Crystal record: Ba2Ag (I4/mcm)

This crystal was derived from Ca2Ag (I4/mcm; itself a constructed crystal) by replacing Ca by Ba.

Our DFT code relaxed the cell in r2SCAN, with our DFT code's soft PAW datasets, plane waves to 500 eV, Gaussian smearing of 0.1 eV. A copy was also relaxed with the hybrid HSE06 (our DFT code).

Computing times, on virtual CPUs of a shared AMD EPYC server
Method | k-points | One run
r2SCAN (our DFT code) | 7×7×7 | 51 s on 1 CPU
r2SCAN+SOC (our DFT code) | 7×7×7 | 89 s on 2 CPUs
HSE06 (our DFT code) | 6×6×6 | 66 s on 8 CPUs
One run is the wall time to compute the 6-atom cell from scratch, at fixed geometry with those k-points, plus any analysis of its bands, orbitals and charges, which differs between methods.

The plasma energy is the unscreened one, from the bands' slopes on the Fermi surface, which was sampled on a fine grid of its own, and not on the k-mesh. It is not the plasmon's energy, which is shifted by transitions between bands. Among metals that have been measured, Drude fits to optical data mostly come within 10% of such values for simple and noble metals. They are up to about 40% lower for transition metals and their compounds, and lower still for strongly correlated ones. The mean over directions is a root mean square. The product ρλ of resistivity and mean free path follows from the Fermi surface alone, which was sampled on a fine grid of its own, and not on the k-mesh. It assumes one mean free path λ for all electrons, and gives neither ρ nor λ by itself. The smaller it is, the less resistivity a thin film's or wire's surfaces add. As a guide to real films it is rough: among metals that have been measured, fits to resistivity against thickness match it for some, and are larger for most, at times tenfold. The mean over directions is a harmonic one. HSE06 tends to make a metal's bands too wide and its moments too large, so a GGA is often nearer to measurement.

data_Ba2Ag
_symmetry_space_group_name_H-M 'I4/mcm'
_symmetry_Int_Tables_number 140
_cell_length_a 8.204
_cell_length_b 8.204
_cell_length_c 7.822
_cell_angle_alpha 90
_cell_angle_beta 90
_cell_angle_gamma 90
loop_
_atom_site_label
_atom_site_fract_x
_atom_site_fract_y
_atom_site_fract_z
Ba1 0.3076 0.1924 0
Ag1 0 0 0.25

At 0 K, r2SCAN finds no imaginary vibration at the zone centre, though PBEsol in our DFT code finds an imaginary vibration in a supercell of 48 atoms, which may only come from too few k-points.

Method | Formation energy (eV/atom) | Volume per atom (Å³) | Drude plasma energy (mean over directions), in eV | Resistivity times mean free path, ρλ (mean over directions), in 10⁻¹⁶ Ω m²
r2SCAN | −0.142 | 43.87 | 3.05 | 21.4
HSE06 | −0.139 | 46.04 | n/a | n/a

It has no band gap in r2SCAN. It has none in HSE06 either. PBEsol in our DFT code disagrees on the volume per atom, giving 40.45 Å³. VdW-DF3-opt1 in the program Quantum ESPRESSO disagrees on the volume per atom, giving 40.56 Å³.